Relaxed structures from a DFT study of interstitial H near the interface of amorphous Al2O3 on amorphous InGa3Zn2O8

They can include metastable forms and reference structures, such as a clean host or a free molecule. Learned potentials proposed many of the starting structures, and made any amorphous part.

A periodic cell (Al52Ga30HIn10O158Zn20, charge -1), relaxed in r2SCAN:
271
Lattice="11 0 0 0 11 0 0 0 25.3497" pbc="T T T"
Ga 8.317 3.719 0.078
O 7.882 9.353 0.193
H 8.549 6.166 0.267
O 0.271 9.96 0.268
In 2.425 3.898 0.437
Zn 7.532 0.264 0.695
Zn 3.601 0.73 0.664
O 8.968 5.448 0.764
Ga 5.536 5.15 0.925
O 5.953 7.075 0.917
Ga 3.219 7.316 1.046
Ga 9.581 9.087 0.989
O 5.714 3.146 1.145
O 3.689 5.491 1.091
O 1.415 7.74 1.21
In 10.958 6.191 1.288
O 3.288 10.106 1.636
O 2.954 2.312 1.665
O 8.81 3.072 1.706
O 0.268 0.996 1.769
Zn 1.42 10.185 1.888
Zn 10.724 2.859 1.951
O 6.233 0.359 2.135
O 8.95 10.56 2.117
O 0.713 4.474 2.346
O 9.887 7.769 2.385
Ga 5.983 2.092 2.596
O 4.019 7.827 2.654
O 6.099 5.314 2.775
Ga 5.761 7.191 2.979
Zn 8.092 4.171 3.14
O 7.292 8.117 3.233
Ga 10.192 0.348 3.26
Ga 3.848 9.838 3.365
Ga 2.808 2.047 3.457
In 7.235 10.138 3.54
O 0.429 9.914 3.606
O 1.138 6.74 3.834
O 4.624 2.523 3.861
O 7.224 2.539 3.885
Ga 10.991 8.133 3.866
O 2.814 0.333 3.99
Zn 4.829 4.57 3.979
Ga 1.299 4.829 4.08
Zn 8.571 7.074 4.101
O 10.05 1.958 4.184
Zn 3.014 7.096 4.307
O 5.369 9.897 4.388
O 1.728 2.952 4.578
O 8.621 5.279 4.555
O 3.139 5.155 4.678
O 8.777 10.794 4.84
O 2.971 8.924 4.946
O 5.127 7.208 4.958
Ga 8.348 1.673 5.106
Zn 1.688 10.397 5.169
O 9.915 7.949 5.387
Ga 5.461 2.422 5.572
O 5.889 4.223 5.685
Zn 10.746 2.928 5.804
O 0.537 4.74 5.804
Ga 4.658 8.857 5.885
O 6.7 1.138 6.015
Zn 4.839 5.941 6.346
O 8.809 2.863 6.498
In 7.781 4.884 6.487
In 2.454 3.876 6.551
Zn 10.767 6.33 6.616
In 9.202 9.617 6.646
O 4.008 2.382 6.725
O 0.591 10.249 6.694
O 4.554 10.452 6.947
O 7.136 9.177 7.11
Ga 6.341 10.819 7.294
O 0.944 2.483 7.432
O 1.395 7.041 7.429
O 9.242 5.818 7.575
O 6.318 6.099 7.594
Zn 1.493 0.626 7.739
O 3.718 5.101 7.717
O 4.259 8.046 7.685
Ga 0.917 8.723 7.811
O 8.912 0.227 8.087
Ga 4.452 1.893 8.439
O 10.147 8.769 8.409
In 8.069 2.167 8.455
Ga 3.89 9.776 8.613
O 6.142 1.133 8.651
Zn 2.965 6.729 8.666
In 6.239 7.854 8.748
O 7.152 4.024 8.79
Ga 5.429 4.843 8.85
O 3.146 0.708 8.88
O 2.09 9.443 8.97
Ga 0.373 2.748 9.215
Zn 8.867 5.118 9.314
O 9.638 3.221 9.541
O 5.484 9.67 9.621
O 0.272 0.878 9.725
O 4.556 3.278 9.652
O 1.66 3.952 9.795
Ga 9.607 10.927 9.809
O 4.896 6.306 9.91
Ga 9.546 7.871 9.887
O 7.823 7.267 9.969
Zn 1.929 0.024 10.355
O 10.156 6.237 10.424
Zn 6.292 0.215 10.539
O 8.197 0.986 10.566
O 2.291 6.926 10.675
Ga 3.126 3.328 10.8
O 9.826 9.442 10.975
In 0.868 5.413 11.165
O 3.014 9.84 11.377
O 2.472 1.766 11.547
In 9.13 2.575 11.65
Zn 7.794 6.308 11.725
Ga 4.351 6.412 11.685
Ga 2.214 8.335 11.932
O 5.326 1.041 12.037
O 0.002 3.514 11.968
O 3.511 4.683 12.021
O 8.199 4.454 12.141
O 6.023 6.912 12.378
Zn 3.668 0.224 12.539
O 10.281 1.093 12.838
Ga 1.064 1.581 12.788
Ga 9.839 9.073 12.824
O 3.482 7.478 13.018
O 8.474 7.818 12.979
O 0.636 8.325 13.011
O 0.668 5.627 13.293
Ga 6.179 1.871 13.391
O 1.943 0.095 13.519
Ga 6.701 8.236 13.504
O 8.022 2.125 13.647
O 5.977 3.68 13.684
Al 0.054 4.05 13.671
Zn 4.104 4.165 13.743
Al 7.818 4.082 13.829
O 6.553 10.029 13.771
O 1.268 2.85 14.089
Al 0.726 7.046 14.274
O 9.704 10.011 14.413
Ga 9.444 0.937 14.579
O 9.555 4.05 14.6
O 7.496 5.591 14.801
Al 3.745 7.498 14.829
O 4.207 5.701 15.033
O 5.516 1.359 15.109
O 5.776 7.609 15.091
O 3.36 9.304 15.1
Al 1.995 10.476 15.136
O 2.095 6.792 15.301
O 10.346 7.27 15.315
Al 6.479 10.843 15.3
O 3.296 3.426 15.498
Al 5.88 5.782 15.626
Al 8.79 6.481 15.713
Al 1.462 2.506 15.849
O 8.076 0.354 15.911
O 10.546 1.898 15.909
Al 2.569 5.124 15.89
Al 9.958 8.986 15.903
O 2.297 0.947 16.053
Al 4.804 2.695 16.149
O 8.291 8.202 16.096
O 0.675 9.657 16.05
O 0.872 4.276 16.159
Al 9.872 3.575 16.395
O 5.839 4.118 16.489
O 5.757 9.812 16.513
Al 6.607 8.213 16.72
Al 4.087 9.374 16.725
O 8.149 2.869 16.941
O 9.034 5.185 16.938
O 4.112 7.664 17.019
O 6.721 6.37 17.183
Al 7.368 4.413 17.358
Al 8.046 1.209 17.467
O 4.364 1.933 17.643
O 2.714 5.314 17.634
O 2.939 10.189 17.665
O 1.611 2.522 17.819
Al 1.177 9.611 17.783
Al 2.736 1.014 17.917
O 10.363 3.456 18.233
Al 1.248 4.347 18.222
Al 2.952 6.99 18.156
O 1.478 7.949 18.242
O 10.267 9.102 18.154
O 6.609 0.627 18.327
O 6.924 8.55 18.447
O 9.427 0.807 18.5
O 0.96 0.193 18.608
Al 10.995 1.801 18.565
O 0.189 5.733 18.59
Al 7.324 6.847 18.919
Al 9.544 5.052 18.966
Al 10.829 7.432 18.976
O 7.578 4.76 19.087
O 9.062 6.856 19.115
Al 5.188 1.557 19.187
Al 6.455 10.072 19.353
Al 9.529 10.24 19.364
O 3.466 0.927 19.666
O 4.824 9.344 19.689
O 3.546 6.825 19.79
O 1.954 4.253 20.026
O 5.985 2.919 20.113
O 6.042 6.453 20.086
O 8.019 10.059 20.235
O 0.534 1.883 20.282
Al 1.069 0.135 20.49
Al 6.203 4.707 20.493
O 5.766 0.46 20.612
O 2.195 9.722 20.613
O 9.854 4.688 20.703
O 0.265 7.479 20.699
Al 4.983 7.826 20.67
Al 3.865 10.476 20.685
Al 3.002 5.495 20.785
O 10.512 10.324 20.793
Al 1.401 3.044 21.212
O 4.444 4.646 21.403
Al 6.58 1.817 21.455
Al 0.145 5.797 21.57
Al 1.809 8.132 21.562
O 6.324 8.532 21.697
O 8.274 2.28 21.893
O 1.902 6.245 21.929
O 3.681 8.164 21.935
Al 7.677 9.546 21.898
O 7.25 4.865 21.999
Al 8.882 4.087 22.062
O 2.785 2.424 22.192
O 1.107 0.373 22.287
O 0.567 3.996 22.401
O 3.995 10.901 22.508
Al 10.71 10.177 22.604
Al 4.175 3.413 22.651
O 9.175 9.054 22.71
O 5.677 2.482 22.827
O 7.159 0.061 22.866
O 9.962 6.033 22.857
Al 2.567 0.837 23.049
O 0.878 8.814 23.063
Al 8.497 1.326 23.412
Al 6.662 5.742 23.432
Al 9.375 7.493 23.54
Al 4.263 7.889 23.545
O 5.109 6.399 23.609
Al 5.449 10.735 23.552
O 10.007 0.491 23.836
O 9.291 3.668 23.802
Al 0.035 4.045 24.053
O 7.711 7.05 24.062
O 5.442 9.094 24.236
O 4.033 3.476 24.407
O 2.113 0.686 24.709
Al 5.694 2.591 24.728
O 2.92 8.022 24.673
O 7.591 1.894 24.849
O 6.672 4.498 24.757
Al 1.086 8.439 24.836
O 5.165 0.856 24.872
O 0.949 5.218 25.002
O 10.298 7.751 25.031
O 0.412 2.679 25.138
Al 6.693 8.146 25.088
Al 0.378 0.852 25.216

A periodic cell (Al52Ga30HIn10O158Zn20, charge +1), relaxed in HSE06:
271
Lattice="11 0 0 0 11 0 0 0 25.3497" pbc="T T T"
Ga 8.346 3.705 0.036
H 8.632 6.127 0.117
O 7.878 9.339 0.215
In 2.459 3.878 0.294
O 0.309 10.004 0.282
O 9.069 5.437 0.632
Zn 7.4 0.221 0.657
Zn 3.599 0.777 0.683
Ga 5.561 5.11 0.895
O 6.039 7.039 0.87
O 3.719 5.454 1.017
Ga 3.241 7.257 1.01
Ga 9.582 9.129 1.001
O 5.74 3.124 1.134
O 1.463 7.813 1.242
In 10.965 6.259 1.306
O 0.233 1.133 1.688
O 2.93 2.389 1.666
Zn 10.773 3.014 1.722
O 8.815 3.118 1.699
O 3.33 10.221 1.773
Zn 1.48 9.899 1.852
O 6.246 0.387 2.199
O 8.954 10.559 2.17
O 9.893 7.801 2.408
O 0.55 4.604 2.467
Ga 6.018 2.131 2.62
O 4.048 7.778 2.596
O 6.082 5.324 2.754
Ga 5.788 7.202 2.816
Ga 10.268 0.451 3.115
Zn 8.164 4.136 3.188
O 7.259 8.115 3.287
Ga 2.799 2.145 3.454
Ga 3.868 10.049 3.495
In 7.242 10.131 3.548
O 0.43 9.963 3.562
O 7.245 2.528 3.935
O 4.637 2.589 3.855
O 1.131 6.84 3.948
Ga 10.948 8.198 3.906
Zn 4.812 4.65 3.985
O 2.834 0.49 4.141
Ga 1.263 4.921 4.136
Zn 8.54 7.076 4.147
O 10.044 1.822 4.312
Zn 3.048 7.17 4.256
O 5.398 9.955 4.468
O 1.71 3.029 4.584
O 8.58 5.285 4.601
O 3.117 5.199 4.695
O 2.958 9.021 4.916
O 5.036 7.262 5.032
O 8.6 10.747 4.991
Zn 1.621 10.454 5.143
Ga 8.334 1.624 5.171
O 9.856 8.003 5.403
Ga 5.446 2.483 5.569
O 5.865 4.277 5.695
Zn 10.742 2.932 5.82
O 0.528 4.75 5.869
Ga 4.6 8.879 5.918
O 6.663 1.238 6.126
Zn 4.784 5.98 6.39
O 8.803 2.862 6.529
In 2.447 3.881 6.536
In 7.728 4.878 6.518
Zn 10.732 6.334 6.665
In 9.133 9.627 6.697
O 0.543 10.271 6.677
O 4.019 2.438 6.752
O 4.506 10.461 6.984
O 7.098 9.225 7.224
Ga 6.276 10.85 7.301
O 1.347 7.087 7.438
O 0.96 2.475 7.462
O 9.179 5.828 7.578
O 3.654 5.115 7.739
O 6.258 6.118 7.654
Zn 1.45 0.588 7.821
O 4.185 8.083 7.767
Ga 0.874 8.76 7.797
O 8.939 0.25 8.137
O 10.102 8.732 8.37
Ga 4.451 1.932 8.458
In 8.045 2.163 8.46
O 6.124 1.139 8.695
Zn 2.891 6.729 8.698
Ga 3.847 9.815 8.659
O 7.108 4.012 8.752
In 6.158 7.88 8.797
O 3.153 0.764 8.916
Ga 5.381 4.87 8.876
O 2.008 9.603 8.903
Ga 0.361 2.766 9.225
Zn 8.83 5.091 9.303
O 9.619 3.214 9.534
O 0.266 0.912 9.746
O 4.518 3.314 9.664
O 5.427 9.694 9.668
O 1.617 3.972 9.839
Ga 9.473 7.897 9.863
Ga 9.604 10.985 9.858
O 4.847 6.309 9.969
O 7.752 7.349 9.993
Zn 1.956 0.112 10.412
O 10.033 6.252 10.437
Zn 6.263 0.233 10.568
O 8.196 1.02 10.591
O 2.081 6.957 10.601
Ga 3.095 3.361 10.83
O 9.819 9.463 10.942
In 0.753 5.433 11.168
O 2.97 9.818 11.363
O 2.458 1.789 11.571
In 9.135 2.587 11.687
Zn 7.858 6.329 11.748
Ga 4.459 6.36 11.773
Ga 2.206 8.287 11.902
O 10.962 3.558 11.976
O 3.557 4.677 12.048
O 5.32 1.011 12.087
O 8.176 4.442 12.135
O 6.087 6.895 12.432
Zn 3.696 0.125 12.585
O 10.313 1.112 12.835
Ga 9.866 9.079 12.799
Ga 1.1 1.557 12.854
O 3.494 7.454 12.98
O 8.498 7.851 12.959
O 0.636 8.314 12.991
O 0.649 5.632 13.278
Ga 6.189 1.851 13.428
O 1.975 0.074 13.553
O 8.034 2.106 13.631
Ga 6.742 8.237 13.551
O 5.992 3.658 13.695
Al 0.054 4.054 13.69
Zn 4.118 4.139 13.781
Al 7.817 4.085 13.836
O 6.556 10.026 13.802
O 1.286 2.87 14.094
Al 0.72 7.04 14.265
O 9.718 10.027 14.372
Ga 9.447 0.951 14.581
O 9.549 4.039 14.599
O 7.507 5.591 14.809
Al 3.747 7.481 14.83
O 4.223 5.697 15.035
O 5.532 1.352 15.135
O 5.794 7.603 15.106
O 3.367 9.284 15.09
Al 2.002 10.459 15.184
O 2.099 6.77 15.269
O 10.334 7.266 15.289
Al 6.49 10.834 15.335
O 3.309 3.424 15.514
Al 5.893 5.779 15.645
Al 8.788 6.474 15.744
Al 9.956 8.983 15.835
O 8.096 0.348 15.917
O 10.551 1.904 15.89
Al 1.455 2.508 15.866
Al 2.57 5.116 15.899
O 2.287 0.951 16.06
O 8.305 8.212 16.09
O 0.652 9.643 16.065
Al 4.814 2.692 16.177
O 0.867 4.273 16.157
Al 9.884 3.571 16.408
O 5.856 4.115 16.505
O 5.758 9.796 16.532
Al 6.624 8.208 16.734
Al 4.089 9.348 16.725
O 8.169 2.856 16.945
O 9.055 5.175 16.946
O 4.104 7.638 17
O 6.76 6.365 17.186
Al 7.395 4.398 17.364
Al 8.069 1.199 17.479
O 2.706 5.31 17.635
O 2.914 10.167 17.626
O 4.365 1.911 17.653
O 1.61 2.518 17.826
Al 1.152 9.587 17.81
Al 2.731 0.994 17.922
Al 1.26 4.338 18.246
Al 2.96 6.979 18.161
O 10.304 9.09 18.241
O 6.63 0.612 18.336
O 10.371 3.451 18.259
O 1.486 7.927 18.268
O 9.45 0.804 18.512
O 6.944 8.533 18.456
O 0.979 0.191 18.625
Al 0.013 1.799 18.594
O 0.205 5.712 18.66
Al 7.347 6.836 18.928
Al 9.558 5.038 19.01
Al 10.839 7.422 19.021
O 7.6 4.727 19.095
O 9.077 6.831 19.135
Al 5.192 1.52 19.184
Al 6.474 10.052 19.362
Al 9.555 10.247 19.393
O 3.48 0.884 19.663
O 4.839 9.323 19.677
O 3.597 6.805 19.775
O 2 4.239 20.027
O 5.992 2.883 20.116
O 6.076 6.429 20.093
O 8.039 10.049 20.244
O 0.562 1.885 20.305
Al 1.095 0.133 20.504
Al 6.218 4.68 20.479
O 5.772 0.42 20.614
O 2.203 9.705 20.624
O 0.259 7.459 20.749
Al 5.013 7.808 20.657
Al 3.879 10.438 20.69
O 9.84 4.703 20.78
Al 3.049 5.482 20.772
O 10.527 10.351 20.822
Al 1.448 3.043 21.221
Al 6.585 1.768 21.434
O 4.485 4.63 21.403
Al 0.216 5.769 21.586
Al 1.83 8.12 21.565
O 6.35 8.512 21.688
O 8.284 2.188 21.866
O 1.968 6.259 21.905
O 3.713 8.17 21.926
Al 7.709 9.51 21.897
Al 8.834 3.936 22.008
O 7.26 4.807 21.989
O 2.833 2.402 22.172
O 1.142 0.362 22.303
O 0.668 4.035 22.402
O 4.015 10.887 22.521
Al 4.229 3.37 22.615
Al 10.741 10.183 22.613
O 9.215 9.032 22.714
O 5.712 2.42 22.826
O 7.186 0.011 22.885
Al 2.599 0.839 23.044
O 10.246 6.022 23.057
O 0.896 8.811 23.074
Al 8.506 1.267 23.409
Al 6.706 5.719 23.41
Al 4.292 7.891 23.531
Al 5.47 10.72 23.546
O 5.183 6.429 23.625
Al 9.482 7.49 23.551
O 9.291 3.681 23.738
O 10.038 0.494 23.842
Al 10.989 4.317 23.989
O 7.799 7.018 24.012
O 5.473 9.084 24.231
O 4.087 3.441 24.37
O 2.143 0.77 24.712
Al 5.738 2.56 24.716
O 6.696 4.481 24.745
O 2.945 8.02 24.674
O 7.621 1.878 24.84
Al 1.108 8.462 24.826
O 5.219 0.816 24.908
Al 6.74 8.107 25.017
O 0.422 2.816 25.072
O 1.02 5.298 25.074
O 10.326 7.81 25.078
Al 0.404 0.93 25.191

A periodic cell (Al52Ga30HIn10O158Zn20, charge +1), relaxed in HSE06:
271
Lattice="11 0 0 0 11 0 0 0 25.3497" pbc="T T T"
Ga 8.331 3.641 0.029
O 9.463 5.229 0.175
O 7.89 9.33 0.201
In 2.463 3.887 0.272
O 0.329 10.028 0.275
Zn 7.317 0.179 0.558
Zn 3.596 0.789 0.671
Ga 5.582 5.12 0.883
O 6.077 7.036 0.888
O 3.748 5.465 1.015
Ga 3.284 7.272 0.981
Ga 9.6 9.126 0.98
O 5.754 3.129 1.117
O 1.509 7.844 1.224
In 0.066 6.269 1.284
O 0.214 1.161 1.704
O 2.94 2.403 1.652
Zn 10.71 3.037 1.774
O 8.753 3.262 1.752
Zn 1.493 9.894 1.849
O 3.343 10.232 1.758
O 6.27 0.384 2.172
O 8.982 10.524 2.181
O 9.917 7.763 2.342
O 0.573 4.612 2.46
Ga 6.027 2.122 2.599
O 4.074 7.787 2.581
O 6.112 5.31 2.761
Ga 5.806 7.202 2.844
Ga 10.279 0.432 3.125
Zn 8.013 4.209 3.245
O 7.294 8.103 3.299
Ga 2.797 2.143 3.437
Ga 3.89 10.06 3.479
In 7.274 10.13 3.515
O 0.438 9.94 3.556
O 4.639 2.582 3.834
O 1.135 6.846 3.926
Ga 10.917 8.174 3.869
O 7.222 2.514 3.952
Zn 4.803 4.636 3.971
O 2.83 0.485 4.123
Ga 1.273 4.931 4.132
Zn 3.053 7.18 4.224
O 10.051 1.819 4.31
Zn 8.478 7.092 4.304
O 5.426 9.96 4.443
O 1.727 3.038 4.577
O 3.127 5.22 4.685
O 8.559 5.291 4.67
O 2.993 9.018 4.901
O 5.08 7.258 5.002
O 8.609 10.747 4.989
Zn 1.634 10.424 5.131
Ga 8.344 1.623 5.172
O 9.864 8.013 5.402
Ga 5.465 2.474 5.547
O 5.864 4.274 5.683
Zn 10.745 2.936 5.815
O 0.537 4.75 5.864
Ga 4.636 8.876 5.894
O 6.679 1.241 6.143
Zn 4.79 5.979 6.367
O 8.816 2.853 6.537
In 2.458 3.871 6.527
In 7.72 4.855 6.572
O 4.033 2.431 6.734
Zn 10.745 6.31 6.7
In 9.149 9.639 6.7
O 0.562 10.264 6.675
O 4.525 10.455 6.965
O 7.112 9.216 7.216
Ga 6.291 10.844 7.304
O 1.359 7.081 7.441
O 0.965 2.479 7.458
O 9.186 5.828 7.606
O 6.253 6.114 7.65
O 3.66 5.112 7.725
O 4.203 8.075 7.739
Zn 1.454 0.593 7.809
Ga 0.885 8.755 7.799
O 8.945 0.243 8.143
Ga 4.457 1.925 8.442
O 10.113 8.726 8.367
In 8.049 2.152 8.466
Ga 3.857 9.805 8.634
O 6.126 1.131 8.701
O 7.108 4.006 8.735
Zn 2.905 6.727 8.697
In 6.166 7.874 8.793
O 3.156 0.754 8.893
Ga 5.371 4.865 8.868
O 2.027 9.579 8.909
Ga 0.366 2.762 9.224
Zn 8.847 5.085 9.331
O 9.623 3.208 9.537
O 0.276 0.905 9.735
O 4.515 3.307 9.652
O 5.431 9.688 9.653
O 1.62 3.967 9.841
Ga 9.481 7.892 9.859
Ga 9.612 10.984 9.866
O 4.843 6.306 9.962
O 7.76 7.339 9.989
Zn 1.974 0.103 10.4
O 10.05 6.256 10.447
Zn 6.259 0.229 10.569
O 8.2 1.02 10.59
O 2.102 6.949 10.61
Ga 3.098 3.351 10.829
O 9.819 9.458 10.942
In 0.766 5.429 11.179
O 2.976 9.814 11.37
O 2.458 1.777 11.563
In 9.14 2.586 11.694
Zn 7.848 6.332 11.752
Ga 4.445 6.361 11.769
Ga 2.208 8.286 11.908
O 10.96 3.565 11.984
O 3.56 4.669 12.044
O 5.321 1.006 12.09
O 8.168 4.442 12.126
O 6.076 6.904 12.422
Zn 3.701 0.114 12.598
O 10.315 1.104 12.827
Ga 9.864 9.073 12.799
Ga 1.104 1.542 12.852
O 3.49 7.45 12.99
O 8.49 7.851 12.959
O 0.633 8.308 12.989
O 0.671 5.627 13.286
Ga 6.19 1.847 13.432
O 1.978 0.065 13.56
O 8.036 2.105 13.629
Ga 6.733 8.237 13.552
O 5.991 3.655 13.692
Al 0.068 4.053 13.704
Zn 4.117 4.138 13.783
Al 7.816 4.086 13.831
O 6.547 10.026 13.807
O 1.299 2.858 14.082
Al 0.725 7.039 14.269
O 9.715 10.025 14.369
Ga 9.447 0.948 14.579
O 9.547 4.044 14.591
O 7.502 5.59 14.805
Al 3.746 7.482 14.842
O 4.219 5.696 15.037
O 5.529 1.35 15.138
O 5.793 7.6 15.109
O 3.371 9.285 15.1
Al 2.006 10.458 15.195
O 2.097 6.776 15.283
O 10.33 7.266 15.281
Al 6.487 10.832 15.342
O 3.308 3.423 15.515
Al 5.889 5.776 15.647
Al 8.786 6.473 15.739
Al 9.955 8.982 15.831
O 8.095 0.346 15.917
O 10.551 1.907 15.874
Al 1.458 2.511 15.858
Al 2.564 5.116 15.9
O 2.285 0.956 16.063
O 0.863 4.274 16.121
O 8.305 8.21 16.092
O 0.648 9.644 16.069
Al 4.809 2.689 16.181
Al 9.883 3.571 16.397
O 5.852 4.111 16.504
O 5.759 9.791 16.54
Al 6.624 8.202 16.737
Al 4.089 9.345 16.74
O 8.17 2.857 16.935
O 9.05 5.175 16.943
O 4.1 7.633 17.001
O 6.757 6.359 17.187
Al 7.391 4.394 17.362
Al 8.066 1.202 17.479
O 2.7 5.303 17.638
O 2.907 10.173 17.622
O 4.359 1.913 17.659
O 1.61 2.532 17.824
Al 1.147 9.593 17.816
Al 2.723 1.001 17.924
O 10.375 3.459 18.244
Al 2.953 6.976 18.162
O 6.626 0.618 18.333
Al 1.257 4.343 18.26
O 1.489 7.937 18.277
O 10.306 9.097 18.251
O 9.454 0.817 18.503
O 6.942 8.523 18.459
O 0.978 0.204 18.623
Al 0.012 1.811 18.599
O 0.202 5.729 18.616
Al 7.344 6.829 18.933
Al 9.564 5.049 18.976
Al 10.837 7.428 19.023
O 7.597 4.715 19.095
O 9.074 6.831 19.13
Al 5.183 1.524 19.193
Al 6.465 10.046 19.349
Al 9.558 10.266 19.393
O 4.822 9.31 19.644
O 3.453 0.891 19.666
O 3.593 6.799 19.774
O 5.981 2.856 20.149
O 1.96 4.268 20.06
O 6.076 6.419 20.099
O 8.034 10.076 20.225
O 0.56 1.903 20.31
Al 1.111 0.149 20.498
Al 6.214 4.657 20.479
O 5.727 0.388 20.591
Al 5.018 7.811 20.64
O 2.203 9.706 20.622
O 9.875 4.7 20.736
Al 3.885 10.44 20.678
Al 3.046 5.492 20.788
O 0.259 7.446 20.752
O 10.535 10.372 20.818
Al 1.411 3.066 21.263
O 4.487 4.642 21.408
Al 6.599 1.677 21.467
Al 0.227 5.752 21.594
Al 1.829 8.127 21.559
O 8.299 2.181 21.74
O 6.356 8.544 21.661
Al 8.838 3.92 21.912
O 1.97 6.27 21.927
O 3.726 8.172 21.913
Al 7.699 9.576 21.889
O 7.28 4.81 21.975
O 2.827 2.429 22.176
O 1.151 0.379 22.296
O 0.629 4.046 22.46
O 4.005 10.898 22.525
Al 4.244 3.372 22.605
Al 10.739 10.225 22.611
O 9.206 9.085 22.711
O 7.146 0.097 22.809
O 5.728 2.428 22.827
Al 2.599 0.865 23.041
O 10.19 6.004 23.028
O 0.888 8.829 23.059
Al 8.668 1.546 23.399
Al 6.746 5.729 23.394
Al 9.51 7.534 23.508
Al 4.324 7.914 23.512
Al 5.48 10.732 23.518
O 9.258 3.453 23.63
O 5.237 6.464 23.644
O 10.069 0.553 23.842
O 7.847 7.015 24.006
Al 10.893 4.394 24.059
O 5.511 9.097 24.218
O 4.109 3.449 24.364
O 2.134 0.848 24.71
Al 5.733 2.551 24.704
O 2.977 8.053 24.654
O 7.625 1.882 24.842
O 6.749 4.515 24.753
Al 1.132 8.49 24.808
O 5.239 0.803 24.911
O 1.117 5.341 25.024
O 10.36 7.82 25.044
Al 6.762 8.085 25.003
O 0.346 2.874 25.131
H 8.94 5.929 25.107
Al 0.396 0.98 25.208
